Relaxed structures from a DFT study of the reaction O-Si(OEt)3* + H2O → O-Si(OH)(OEt)2* + EtOH (co-reactant's ligand exchange; following O-H* + Si(OEt)4 → O-Si(OEt)3* + EtOH; the grafted Si is bonded to one O of the surface) on α-cristobalite SiO2(101) with 4.9 single silanols per nm²

They can include metastable forms and reference structures, such as a clean host or a free molecule. Learned potentials proposed many of the starting structures, and made any amorphous part.

A slab (C4H26O67Si33), relaxed in r2SCAN+rVV10 with the first 40 atoms held:
130
Lattice="12.8567 0 0 -2.0524 12.6918 0 0 0 27.5" pbc="T T F"
H 7.08 2.814 6
H 3.353 5.987 6
H -0.375 9.16 6
H 8.755 12.333 6
H 1.73 0.184 6.474
H 10.859 3.357 6.474
H 7.132 6.53 6.474
H 3.405 9.703 6.474
O 5.86 1.102 7.332
O 2.133 4.275 7.332
O 11.262 7.448 7.332
O 7.535 10.621 7.332
Si 6.589 2.542 7.355
Si 2.862 5.715 7.355
Si -0.866 8.888 7.355
Si 8.264 12.061 7.355
Si 2.254 0.295 7.843
O 9.267 0.518 7.773
Si 11.383 3.467 7.843
O 5.539 3.691 7.773
Si 7.656 6.64 7.843
O 1.812 6.864 7.773
Si 3.929 9.813 7.843
O 10.941 10.037 7.773
O 0 2.816 7.898
O 9.129 5.989 7.898
O 5.402 9.162 7.898
O 1.675 12.335 7.898
Si 5.232 0.017 8.345
O 2.383 1.84 8.29
Si 1.505 3.19 8.345
O 11.512 5.013 8.29
Si 10.634 6.363 8.345
O 7.785 8.186 8.29
Si 6.907 9.536 8.345
O 4.058 11.358 8.29
O 7.806 2.577 8.414
O 4.078 5.75 8.414
O 0.351 8.923 8.414
O 9.481 12.096 8.414
Si 5.38 4.895 8.849
Si 10.772 11.236 8.839
Si 9.105 1.717 8.852
O 10.408 2.673 8.863
O 6.682 5.849 8.863
Si 1.65 8.067 8.854
O 2.953 9.021 8.864
O -0.774 12.185 8.869
O 5.255 0.637 9.839
O 1.549 3.798 9.841
O 10.658 7.002 9.828
O 6.958 10.177 9.821
O 8.916 1.126 10.343
O 5.199 4.33 10.35
O 10.497 10.633 10.308
O 1.455 7.517 10.361
Si 4.657 0.371 11.312
O 0.14 2.114 11.286
Si 0.929 3.526 11.302
O 9.334 5.279 11.28
Si 10.055 6.726 11.298
O 5.548 8.499 11.253
Si 6.346 9.908 11.283
O 1.844 11.632 11.295
O 5.323 11.099 11.648
O 3.627 1.554 11.701
O -0.096 4.718 11.661
O 9.009 7.889 11.689
O -0.285 10.113 11.816
Si 11.1 10.775 11.794
Si 9.458 1.296 11.861
Si 5.746 4.523 11.863
Si 1.988 7.668 11.884
O 10.93 0.646 12.02
O 7.213 3.881 12.032
O 3.471 7.061 12.027
O -1.585 12.329 12.208
Si 12.471 1.003 12.337
O 9.594 2.853 12.258
O 5.85 6.077 12.285
Si 1.181 10.563 12.308
O 5.838 0.39 12.416
O 2.098 3.534 12.422
Si 8.751 4.228 12.373
O 11.258 6.765 12.381
Si 5.005 7.448 12.363
O 2.073 9.219 12.359
O 7.523 9.909 12.387
O 8.436 0.523 12.845
Si 3.458 2.739 12.798
O 4.719 3.734 12.826
Si -0.31 5.876 12.772
O 0.989 6.835 12.845
Si 8.831 9.053 12.81
O 10.135 10.012 12.834
Si 5.109 12.219 12.795
O -0.143 1.605 13.835
O 1.056 11.256 13.757
O 8.848 4.849 13.866
O 5.233 8.053 13.854
H 4.995 8.97 14.034
H 9.723 5.059 14.209
O -0.657 5.204 14.215
O 4.883 11.448 14.201
O 3.378 2.136 14.308
O 8.679 8.462 14.305
H -0.29 4.331 14.385
H 0.246 0.984 14.463
H 2.609 1.595 14.547
H 7.854 8.008 14.507
H -0.241 8.936 14.547
H 4.189 11.796 14.789
H 4.63 0.736 15.127
Si 1.205 11.729 15.283
H 0.973 8.005 15.442
C 0.024 8.536 15.527
O 2.612 12.532 15.503
O 1.984 0.065 15.555
H -0.749 7.817 15.806
H 1.052 2.477 16.301
O 1.216 10.517 16.338
C 0.11 9.626 16.57
H -0.823 10.201 16.603
H -0.18 1.249 16.658
C 1.855 0.573 16.911
C 0.793 1.642 16.954
H 2.821 0.973 17.232
H 0.278 9.202 17.561
H -0.454 12.43 17.568
H 0.704 2.026 17.971
